Relaxed structures from a DFT study of O at the coincidence interface of Ru(0001) with N-terminated TiN(111)

They can include metastable forms and reference structures, such as a clean host or a free molecule. Learned potentials proposed many of the starting structures, and made any amorphous part.

A periodic cell (N52ORu95Ti39), relaxed in r2SCAN with the first 42 atoms held:
187
Lattice="10.8172 0 0 -5.4086 9.368 0 0 0 21.232" pbc="T T T"
Ti 9.142 0.447 17.533
Ti 2.053 4.12 17.533
Ti -0.006 6.266 17.526
Ti 2.904 6.96 17.526
Ti -2.039 8.423 17.533
Ti 0.849 9.133 17.526
Ti 4.146 1.973 17.613
Ti 7.047 2.635 17.568
Ti -0.863 3.334 17.613
Ti 4.995 4.84 17.568
Ti -2.886 5.515 17.568
Ti 5.872 7.684 17.613
Ti 1.249 1.207 17.658
N 6.658 4.33 18.434
N 5.812 1.442 18.498
N 8.687 2.13 18.496
N 3.737 3.673 18.496
N -1.236 5.042 18.498
N 4.58 6.506 18.498
N -3.269 7.188 18.496
N 1.652 5.78 18.646
N -0.401 7.94 18.646
N 2.496 8.638 18.646
N 2.963 0.699 18.653
N 0.832 2.946 18.653
N 5.36 9.345 18.653
Ru 1.287 4.35 20.306
Ru -1.457 8.971 20.306
Ru 3.917 9.037 20.306
Ru 2.669 1.918 20.371
Ru 5.381 1.933 20.412
Ru 8.085 2.048 20.424
Ru -0.076 2.082 20.371
Ru 3.967 4.235 20.424
Ru 6.658 4.33 20.426
Ru -1.445 4.423 20.412
Ru 2.571 6.641 20.393
Ru 5.22 6.634 20.412
Ru -2.897 6.708 20.424
Ru -0.116 6.714 20.393
Ru -4.254 8.991 20.371
Ru 1.291 9.004 20.393
Ru -0.111 0.442 1.212
Ru 2.591 0.424 1.21
Ru 5.289 0.42 1.224
Ru 8.011 0.435 1.214
Ru -1.444 2.78 1.241
Ru 1.255 2.772 1.212
Ru 3.946 2.755 1.24
Ru -0.091 5.113 1.224
Ru 2.596 5.112 1.215
Ru -4.179 7.467 1.242
Ru -1.464 7.46 1.213
Ru 1.244 7.456 1.212
Ru 3.944 7.474 1.22
Ru 6.657 2.78 1.252
Ru -2.82 5.118 1.25
Ru 5.304 5.111 1.253
Ru 1.25 4.342 3.348
Ru -0.112 6.686 3.347
Ru 2.594 6.679 3.347
Ru -1.466 9.017 3.347
Ru 1.242 9.024 3.341
Ru 3.94 9.029 3.346
Ru -0.107 2 3.362
Ru 2.595 1.992 3.363
Ru 5.305 1.992 3.362
Ru 8.001 2.001 3.357
Ru 3.948 4.336 3.353
Ru 6.647 4.341 3.368
Ru -1.465 4.351 3.357
Ru -2.823 6.681 3.358
Ru 5.289 6.677 3.364
Ru -4.174 9.023 3.358
Ru -0.121 0.437 5.514
Ru 2.587 0.447 5.499
Ru 5.29 0.444 5.521
Ru 7.988 0.443 5.522
Ru -1.474 2.78 5.488
Ru 1.228 2.786 5.497
Ru 3.933 2.793 5.499
Ru 6.632 2.794 5.509
Ru -2.824 5.123 5.5
Ru -0.12 5.125 5.509
Ru 2.584 5.138 5.524
Ru 5.294 5.14 5.527
Ru -4.175 7.469 5.513
Ru -1.466 7.466 5.515
Ru 1.239 7.469 5.529
Ru 3.94 7.473 5.506
Ru -0.129 2.004 7.594
Ru 2.581 2.01 7.605
Ru 5.282 2.012 7.64
Ru 7.969 2.018 7.625
Ru -1.488 4.343 7.638
Ru 1.232 4.349 7.612
Ru -2.83 6.662 7.639
Ru -0.105 6.689 7.648
Ru -4.162 9.036 7.63
Ru -1.48 9.033 7.612
Ru 3.95 4.365 7.654
Ru 6.625 4.362 7.684
Ru 2.549 6.682 7.688
Ru 5.323 6.67 7.697
Ru 1.219 9.026 7.683
Ru 3.926 9.093 7.65
O 3.944 7.516 8.837
Ru 1.174 2.776 9.648
Ru -0.054 0.444 9.684
Ru 2.626 0.499 9.666
Ru 5.27 0.492 9.709
Ru -1.521 2.686 9.675
Ru 3.872 2.874 9.683
Ru -0.172 5.101 9.688
Ru 2.493 5.105 9.723
Ru -4.007 7.483 9.738
Ru -1.428 7.492 9.666
Ru 7.932 0.482 9.751
Ru 6.564 2.758 9.752
Ru -2.764 5.072 9.782
Ru 1.142 7.472 9.811
Ru 5.282 5.179 9.862
N 6.679 4.32 11.335
N 2.477 8.627 11.441
N 5.861 1.411 11.488
N -1.221 5.084 11.485
N 1.685 5.8 11.471
N 4.588 6.442 11.483
N -0.371 7.926 11.462
N 10.795 0 11.603
N 2.924 0.682 11.64
N 8.778 2.142 11.567
N 0.868 2.892 11.636
N 3.749 3.553 11.581
N -3.319 7.227 11.605
Ti 4.136 8.103 12.423
Ti -0.391 1.696 12.525
Ti 2.521 2.369 12.516
Ti 5.447 3.072 12.508
Ti 8.371 3.864 12.485
Ti 0.444 4.587 12.531
Ti 3.347 5.262 12.497
Ti 6.23 5.991 12.482
Ti -1.641 6.765 12.547
Ti -3.768 8.886 12.52
Ti 4.61 0.224 12.555
Ti 7.53 0.943 12.562
Ti 1.276 7.45 12.59
N 9.165 0.466 13.847
N 7.083 2.647 13.814
N -0.83 3.365 13.84
N 5.018 4.794 13.815
N -2.899 5.515 13.815
N 0.015 6.243 13.829
N 2.939 6.965 13.814
N 5.833 7.67 13.838
N 0.845 9.128 13.833
N 1.254 1.196 13.894
N 4.178 1.924 13.852
N 2.09 4.09 13.853
N -2.061 8.41 13.861
Ti 5.831 1.419 15.042
Ti 8.734 2.163 15.04
Ti 3.753 3.61 15.043
Ti 6.675 4.318 15.007
Ti -1.216 5.051 15.035
Ti 1.675 5.781 15.04
Ti 4.572 6.503 15.024
Ti -3.308 7.199 15.043
Ti -0.384 7.912 15.047
Ti 2.492 8.642 15.038
Ti 2.924 0.718 15.071
Ti 0.831 2.88 15.074
Ti 5.4 9.359 15.065
N 7.503 0.958 16.241
N 5.412 3.124 16.212
N 8.333 3.844 16.215
N 3.331 5.285 16.235
N 6.248 6.011 16.209
N -1.656 6.733 16.24
N 4.585 0.242 16.259
N -0.399 1.682 16.284
N 2.494 2.395 16.284
N 0.425 4.568 16.255
N 1.259 7.447 16.263
N 4.166 8.165 16.253
N -3.746 8.898 16.282

A periodic cell (N52ORu96Ti39), relaxed in r2SCAN with the first 42 atoms held:
188
Lattice="10.8172 0 0 -5.4086 9.368 0 0 0 21.232" pbc="T T T"
Ti 9.142 0.447 17.533
Ti 2.053 4.12 17.533
Ti -0.006 6.266 17.526
Ti 2.904 6.96 17.526
Ti -2.039 8.423 17.533
Ti 0.849 9.133 17.526
Ti 4.146 1.973 17.613
Ti 7.047 2.635 17.568
Ti -0.863 3.334 17.613
Ti 4.995 4.84 17.568
Ti -2.886 5.515 17.568
Ti 5.872 7.684 17.613
Ti 1.249 1.207 17.658
N 6.658 4.33 18.434
N 5.812 1.442 18.498
N 8.687 2.13 18.496
N 3.737 3.673 18.496
N -1.236 5.042 18.498
N 4.58 6.506 18.498
N -3.269 7.188 18.496
N 1.652 5.78 18.646
N -0.401 7.94 18.646
N 2.496 8.638 18.646
N 2.963 0.699 18.653
N 0.832 2.946 18.653
N 5.36 9.345 18.653
Ru 1.287 4.35 20.306
Ru -1.457 8.971 20.306
Ru 3.917 9.037 20.306
Ru 2.669 1.918 20.371
Ru 5.381 1.933 20.412
Ru 8.085 2.048 20.424
Ru -0.076 2.082 20.371
Ru 3.967 4.235 20.424
Ru 6.658 4.33 20.426
Ru -1.445 4.423 20.412
Ru 2.571 6.641 20.393
Ru 5.22 6.634 20.412
Ru -2.897 6.708 20.424
Ru -0.116 6.714 20.393
Ru -4.254 8.991 20.371
Ru 1.291 9.004 20.393
Ru -0.105 0.443 1.206
Ru 2.595 0.424 1.204
Ru 5.296 0.421 1.219
Ru 8.014 0.438 1.21
Ru -1.439 2.783 1.237
Ru 1.261 2.773 1.205
Ru 3.953 2.758 1.234
Ru 6.664 2.779 1.248
Ru -2.813 5.115 1.248
Ru -0.086 5.112 1.217
Ru 2.603 5.111 1.208
Ru 5.309 5.11 1.246
Ru -4.173 7.468 1.234
Ru -1.459 7.46 1.21
Ru 1.251 7.458 1.205
Ru 3.949 7.473 1.217
Ru -0.096 2.003 3.345
Ru 2.607 1.998 3.346
Ru 5.318 1.994 3.349
Ru 1.259 4.343 3.336
Ru -2.811 6.681 3.342
Ru -0.101 6.686 3.334
Ru 2.605 6.678 3.333
Ru -4.164 9.025 3.344
Ru -1.454 9.018 3.33
Ru 1.254 9.025 3.334
Ru 3.95 9.026 3.33
Ru 8.014 2.005 3.359
Ru 3.961 4.337 3.352
Ru 6.662 4.34 3.363
Ru -1.451 4.351 3.357
Ru 5.302 6.68 3.351
Ru -0.104 0.434 5.475
Ru 5.307 0.446 5.502
Ru 8.01 0.431 5.495
Ru 2.609 0.454 5.466
Ru -1.446 2.784 5.495
Ru 1.25 2.786 5.481
Ru 3.954 2.791 5.486
Ru 6.649 2.791 5.507
Ru -2.8 5.12 5.496
Ru -0.091 5.123 5.5
Ru 2.605 5.128 5.508
Ru 5.317 5.129 5.508
Ru -4.154 7.47 5.483
Ru -1.443 7.47 5.49
Ru 1.251 7.471 5.501
Ru 3.961 7.47 5.506
Ru -0.084 1.982 7.578
Ru 2.603 2.018 7.592
Ru 5.302 2.008 7.636
Ru 7.986 1.972 7.602
Ru 1.249 4.343 7.611
Ru 3.989 4.366 7.627
Ru -2.793 6.684 7.581
Ru -0.094 6.68 7.631
Ru 2.607 6.704 7.631
Ru 5.326 6.686 7.635
Ru -1.462 9.04 7.588
Ru 1.24 9.023 7.635
Ru 3.959 9.03 7.607
Ru -4.153 9.06 7.568
Ru -1.442 4.333 7.658
Ru 6.674 4.34 7.678
O 8.076 4.22 9.233
Ru 2.624 0.491 9.645
Ru -1.345 7.53 9.639
Ru -4.091 7.58 9.602
Ru -0.078 0.401 9.651
Ru 7.999 0.365 9.679
Ru 5.274 0.487 9.68
Ru -1.457 2.616 9.658
Ru 1.19 2.77 9.651
Ru 3.894 2.889 9.672
Ru -0.041 5.137 9.72
Ru 2.549 5.167 9.662
Ru 1.248 7.475 9.71
Ru 4.004 7.464 9.692
Ru 5.273 5.223 9.791
Ru 6.546 2.67 9.85
Ru -2.91 5.625 10.651
N 6.558 4.225 11.361
N 5.846 1.419 11.473
N -1.179 5 11.486
N 1.65 5.773 11.465
N 4.557 6.465 11.485
N -0.403 7.918 11.483
N 2.491 8.619 11.453
N 10.789 0.007 11.629
N 2.902 0.665 11.63
N 8.764 2.193 11.576
N 0.862 2.895 11.63
N 3.729 3.553 11.596
N -3.411 7.262 11.588
Ti 4.592 0.221 12.542
Ti 7.529 0.943 12.524
Ti -0.402 1.7 12.494
Ti 2.504 2.359 12.499
Ti 5.423 3.09 12.547
Ti 3.29 5.239 12.528
Ti -1.642 6.763 12.55
Ti 8.343 3.838 12.592
Ti 0.405 4.59 12.552
Ti 6.167 5.985 12.558
Ti 1.256 7.45 12.58
Ti 4.134 8.15 12.551
Ti -3.78 8.867 12.553
N 7.07 2.634 13.831
N 4.981 4.794 13.838
N -0.004 6.251 13.836
N 2.908 6.957 13.825
N 0.834 9.132 13.822
N 9.152 0.47 13.85
N 1.246 1.189 13.895
N 4.158 1.916 13.859
N -0.837 3.358 13.865
N 2.067 4.082 13.863
N -2.919 5.523 13.852
N 5.81 7.669 13.865
N -2.068 8.408 13.865
Ti 5.827 1.414 15.036
Ti 8.727 2.149 15.045
Ti 3.739 3.604 15.049
Ti 6.649 4.323 15.039
Ti 1.672 5.789 15.045
Ti 4.542 6.503 15.05
Ti -0.4 7.917 15.044
Ti 2.47 8.639 15.039
Ti 2.914 0.726 15.086
Ti 0.823 2.888 15.073
Ti -1.236 5.054 15.058
Ti -3.326 7.195 15.055
Ti 5.396 9.366 15.085
N 7.494 0.956 16.244
N 5.401 3.118 16.223
N 8.325 3.843 16.222
N 3.315 5.282 16.243
N 6.237 6.009 16.224
N -1.663 6.736 16.247
N 4.578 0.241 16.257
N -0.405 1.681 16.288
N 2.485 2.391 16.288
N 0.415 4.569 16.259
N 1.247 7.449 16.264
N 4.155 8.167 16.259
N -3.754 8.901 16.29

A periodic cell (N52ORu95Ti39), relaxed in r2SCAN with the first 42 atoms held:
187
Lattice="10.8172 0 0 -5.4086 9.368 0 0 0 21.232" pbc="T T T"
Ti 9.142 0.447 17.533
Ti 2.053 4.12 17.533
Ti -0.006 6.266 17.526
Ti 2.904 6.96 17.526
Ti -2.039 8.423 17.533
Ti 0.849 9.133 17.526
Ti 4.146 1.973 17.613
Ti 7.047 2.635 17.568
Ti -0.863 3.334 17.613
Ti 4.995 4.84 17.568
Ti -2.886 5.515 17.568
Ti 5.872 7.684 17.613
Ti 1.249 1.207 17.658
N 6.658 4.33 18.434
N 5.812 1.442 18.498
N 8.687 2.13 18.496
N 3.737 3.673 18.496
N -1.236 5.042 18.498
N 4.58 6.506 18.498
N -3.269 7.188 18.496
N 1.652 5.78 18.646
N -0.401 7.94 18.646
N 2.496 8.638 18.646
N 2.963 0.699 18.653
N 0.832 2.946 18.653
N 5.36 9.345 18.653
Ru 1.287 4.35 20.306
Ru -1.457 8.971 20.306
Ru 3.917 9.037 20.306
Ru 2.669 1.918 20.371
Ru 5.381 1.933 20.412
Ru 8.085 2.048 20.424
Ru -0.076 2.082 20.371
Ru 3.967 4.235 20.424
Ru 6.658 4.33 20.426
Ru -1.445 4.423 20.412
Ru 2.571 6.641 20.393
Ru 5.22 6.634 20.412
Ru -2.897 6.708 20.424
Ru -0.116 6.714 20.393
Ru -4.254 8.991 20.371
Ru 1.291 9.004 20.393
Ru -0.108 0.435 1.209
Ru 2.595 0.419 1.209
Ru 5.293 0.416 1.222
Ru 8.014 0.431 1.21
Ru -1.443 2.776 1.246
Ru 1.258 2.768 1.209
Ru 3.952 2.753 1.245
Ru -0.088 5.106 1.221
Ru 2.602 5.104 1.21
Ru -4.174 7.46 1.246
Ru -1.462 7.455 1.21
Ru 1.248 7.452 1.209
Ru 3.949 7.468 1.221
Ru 6.662 2.777 1.252
Ru -2.817 5.111 1.251
Ru 5.309 5.103 1.251
Ru 1.255 4.329 3.34
Ru -0.107 6.672 3.341
Ru 2.601 6.668 3.341
Ru -1.459 9.007 3.34
Ru 1.251 9.014 3.341
Ru 3.948 9.018 3.339
Ru -0.102 1.992 3.355
Ru 2.605 1.982 3.355
Ru 5.315 1.983 3.361
Ru 8.007 1.992 3.358
Ru -1.458 4.34 3.361
Ru 3.96 4.327 3.358
Ru 6.657 4.329 3.385
Ru -2.812 6.666 3.358
Ru 5.297 6.664 3.36
Ru -4.166 9.01 3.354
Ru -0.101 0.421 5.486
Ru 2.602 0.431 5.485
Ru 5.299 0.422 5.514
Ru 8.006 0.418 5.504
Ru -1.463 2.763 5.509
Ru 1.241 2.768 5.486
Ru 3.951 2.775 5.509
Ru 6.647 2.8 5.509
Ru -2.832 5.087 5.511
Ru -0.098 5.107 5.514
Ru 2.594 5.116 5.504
Ru 5.336 5.102 5.509
Ru -4.155 7.449 5.509
Ru -1.449 7.453 5.505
Ru 1.247 7.452 5.501
Ru 3.951 7.459 5.513
Ru -0.104 1.974 7.601
Ru 2.589 1.991 7.601
Ru 5.291 1.981 7.633
Ru 7.984 1.988 7.616
Ru -1.447 4.317 7.632
Ru 1.258 4.326 7.618
Ru 3.967 4.348 7.616
Ru -2.8 6.647 7.615
Ru -0.089 6.667 7.642
Ru 2.593 6.686 7.642
Ru 5.307 6.685 7.633
Ru -4.151 9.019 7.601
Ru -1.464 9.003 7.619
Ru 1.237 8.999 7.642
Ru 3.948 9.022 7.618
O 6.654 4.328 8.743
Ru -0.07 0.375 9.659
Ru 7.986 0.373 9.681
Ru 2.625 0.48 9.659
Ru 5.284 0.452 9.689
Ru -1.505 2.654 9.661
Ru 1.189 2.763 9.659
Ru 3.879 2.864 9.66
Ru -0.123 5.077 9.686
Ru 2.565 5.153 9.681
Ru 1.244 7.45 9.732
Ru -4.042 7.467 9.661
Ru -1.405 7.455 9.68
Ru 3.985 7.455 9.689
Ru 6.55 2.685 9.861
Ru -2.688 5.055 9.862
Ru 5.286 5.243 9.86
N 6.66 4.329 11.394
N 5.856 1.419 11.472
N -1.236 5.091 11.474
N 1.655 5.79 11.472
N 4.54 6.482 11.473
N -0.391 7.936 11.468
N 2.49 8.634 11.47
N 10.784 0.022 11.63
N 2.919 0.689 11.629
N 8.791 2.184 11.579
N 0.865 2.912 11.63
N 3.734 3.558 11.579
N -3.362 7.25 11.577
Ti 4.606 0.231 12.547
Ti 7.533 0.96 12.511
Ti -0.391 1.717 12.511
Ti 2.513 2.374 12.511
Ti 5.416 3.104 12.529
Ti 8.345 3.867 12.531
Ti 0.42 4.602 12.545
Ti 3.304 5.259 12.511
Ti 6.222 6.022 12.527
Ti -1.674 6.774 12.513
Ti 4.135 8.159 12.546
Ti -3.778 8.9 12.511
Ti 1.25 7.454 12.579
N 4.169 1.933 13.848
N 7.076 2.654 13.815
N -0.837 3.373 13.849
N 4.998 4.808 13.815
N -2.914 5.53 13.815
N -0.006 6.255 13.824
N 2.917 6.964 13.825
N 5.827 7.685 13.848
N 0.841 9.14 13.825
N 9.154 0.476 13.855
N 1.25 1.208 13.9
N 2.073 4.096 13.854
N -2.068 8.419 13.854
Ti 5.828 1.427 15.037
Ti 8.732 2.162 15.039
Ti 3.744 3.619 15.039
Ti 6.659 4.33 15.02
Ti -1.231 5.063 15.037
Ti 1.672 5.796 15.041
Ti 4.56 6.501 15.037
Ti -3.317 7.21 15.039
Ti -0.397 7.916 15.042
Ti 2.474 8.647 15.042
Ti 2.923 0.733 15.076
Ti 0.823 2.895 15.075
Ti -5.406 9.364 15.076
N 7.497 0.961 16.241
N 5.407 3.127 16.214
N 8.326 3.848 16.215
N 3.321 5.289 16.241
N 6.242 6.016 16.214
N -1.66 6.741 16.242
N 4.582 0.246 16.255
N -0.402 1.687 16.287
N 2.491 2.398 16.286
N 0.417 4.574 16.255
N 1.25 7.453 16.264
N 4.16 8.171 16.255
N -3.748 8.906 16.286

A slab (N52ORu96Ti39), relaxed in r2SCAN with the first 42 atoms held:
188
Lattice="10.8172 0 0 -5.4086 9.368 0 0 0 32.32" pbc="T T F"
Ti 9.144 0.447 12.426
Ti 2.055 4.119 12.426
Ti -0.004 6.265 12.419
Ti 2.906 6.959 12.419
Ti -2.037 8.423 12.426
Ti 0.85 9.132 12.419
Ti 4.148 1.972 12.506
Ti 7.049 2.635 12.461
Ti -0.861 3.333 12.506
Ti 4.997 4.84 12.461
Ti -2.885 5.514 12.461
Ti 5.874 7.683 12.506
Ti 1.251 1.207 12.551
N 6.66 4.33 13.327
N 5.814 1.442 13.391
N 8.689 2.129 13.389
N 3.739 3.672 13.389
N -1.234 5.041 13.391
N 4.582 6.506 13.391
N -3.267 7.187 13.389
N 2.965 0.698 13.546
N 0.834 2.946 13.546
N 1.654 5.78 13.539
N -0.399 7.939 13.539
N 2.498 8.637 13.539
N 5.362 9.345 13.546
Ru 1.289 4.349 15.199
Ru -1.455 8.971 15.199
Ru 3.919 9.037 15.199
Ru 2.671 1.917 15.264
Ru 5.382 1.933 15.306
Ru 8.087 2.047 15.318
Ru -0.074 2.081 15.264
Ru 3.969 4.234 15.318
Ru 6.66 4.33 15.319
Ru -1.444 4.422 15.306
Ru 2.573 6.64 15.287
Ru 5.222 6.634 15.306
Ru -2.895 6.707 15.318
Ru -0.114 6.713 15.287
Ru -4.252 8.99 15.264
Ru 1.293 9.004 15.287
N 0.007 0.008 6.517
N 2.911 0.729 6.517
N 5.824 1.448 6.505
N 8.743 2.166 6.507
N 0.835 2.884 6.517
N 3.744 3.607 6.507
N 6.66 4.33 6.499
N -1.244 5.047 6.505
N 1.667 5.767 6.503
N 4.581 6.494 6.505
N -3.325 7.216 6.507
N -0.417 7.935 6.503
N 2.502 8.655 6.503
Ti 1.251 7.452 7.243
Ti 4.575 0.246 7.26
Ti 7.489 0.969 7.253
Ti -0.415 1.687 7.272
Ti 2.5 2.409 7.272
Ti 5.411 3.13 7.252
Ti 8.322 3.847 7.252
Ti 0.421 4.567 7.26
Ti 3.334 5.292 7.253
Ti 6.246 6.011 7.252
Ti -1.662 6.728 7.253
Ti 4.165 8.176 7.26
Ti -3.741 8.892 7.272
N 9.162 0.487 8.803
N 1.251 1.207 8.825
N 4.157 1.929 8.804
N 7.078 2.651 8.793
N -0.827 3.362 8.804
N 2.081 4.084 8.803
N 4.997 4.807 8.793
N -2.913 5.531 8.793
N 0.001 6.249 8.787
N 2.918 6.972 8.788
N 5.832 7.697 8.804
N -2.081 8.418 8.803
N 0.834 9.137 8.788
Ti 0.008 0.006 9.946
Ti 2.912 0.732 9.946
Ti 5.809 1.436 9.916
Ti 8.736 2.157 9.916
Ti 0.832 2.884 9.946
Ti 3.739 3.617 9.917
Ti 6.66 4.33 9.888
Ti -1.226 5.04 9.916
Ti 1.672 5.784 9.905
Ti 4.578 6.513 9.916
Ti -3.315 7.216 9.917
Ti -0.405 7.922 9.905
Ti 2.485 8.652 9.905
N 4.578 0.24 11.143
N 7.492 0.962 11.126
N 5.407 3.124 11.11
N 8.33 3.847 11.11
N 0.425 4.571 11.142
N 3.326 5.293 11.126
N 6.242 6.017 11.11
N -1.657 6.735 11.126
N 1.251 7.452 11.138
N 4.159 8.178 11.142
N -0.403 1.688 11.176
N 2.494 2.4 11.176
N -3.747 8.902 11.176
Ru -0.105 0.439 17.342
Ru 2.599 0.421 17.343
Ru 5.295 0.415 17.348
Ru 8.019 0.432 17.337
Ru 1.262 2.768 17.333
Ru -0.084 5.108 17.347
Ru 2.603 5.105 17.336
Ru -1.459 7.457 17.334
Ru 1.251 7.453 17.334
Ru 3.949 7.469 17.345
Ru 3.952 2.75 17.365
Ru -1.435 2.775 17.365
Ru 6.666 2.775 17.372
Ru -2.814 5.113 17.374
Ru 5.311 5.104 17.373
Ru -4.172 7.463 17.369
Ru -0.098 1.995 19.495
Ru 2.609 1.983 19.494
Ru 5.315 1.984 19.486
Ru 8.018 1.994 19.486
Ru -1.454 4.336 19.483
Ru 1.258 4.329 19.472
Ru 3.962 4.322 19.485
Ru 6.661 4.331 19.497
Ru -2.812 6.669 19.488
Ru -0.103 6.673 19.466
Ru 2.606 6.67 19.466
Ru 5.302 6.666 19.487
Ru -4.162 9.017 19.476
Ru -1.455 9.011 19.477
Ru 1.255 9.02 19.466
Ru 3.953 9.022 19.475
Ru -0.102 0.428 21.637
Ru 2.605 0.428 21.638
Ru 5.306 0.425 21.643
Ru 8.015 0.425 21.638
Ru -1.449 2.769 21.641
Ru 1.252 2.773 21.625
Ru 3.953 2.768 21.64
Ru 6.661 2.769 21.643
Ru -2.803 5.117 21.645
Ru -0.098 5.115 21.631
Ru 2.6 5.115 21.626
Ru 5.306 5.115 21.644
Ru -4.157 7.457 21.632
Ru -1.45 7.457 21.618
Ru 1.252 7.455 21.621
Ru 3.953 7.456 21.622
Ru -4.157 9.017 23.719
Ru -0.105 1.979 23.785
Ru 2.606 1.979 23.783
Ru 5.306 1.989 23.769
Ru 8.014 1.989 23.769
Ru -1.454 4.332 23.767
Ru 1.251 4.342 23.76
Ru 3.955 4.331 23.767
Ru 6.66 4.333 23.77
Ru -2.817 6.677 23.782
Ru -0.093 6.671 23.761
Ru 2.594 6.668 23.76
Ru 5.318 6.677 23.782
Ru -1.461 9.024 23.78
Ru 1.251 9.017 23.766
Ru 3.963 9.024 23.78
Ru 5.28 0.433 25.821
Ru 8.043 0.432 25.82
Ru -1.442 2.743 25.82
Ru 3.944 2.742 25.82
Ru 1.251 2.833 25.802
Ru 6.66 2.77 25.807
Ru -2.823 5.137 25.82
Ru -0.098 5.117 25.812
Ru 2.602 5.115 25.813
Ru 5.328 5.137 25.818
Ru -1.4 7.426 25.8
Ru 3.901 7.425 25.8
Ru 1.253 7.454 25.81
Ru -0.188 0.48 25.882
Ru 2.694 0.483 25.88
Ru -4.157 7.351 25.878
O -4.155 9.014 26.962
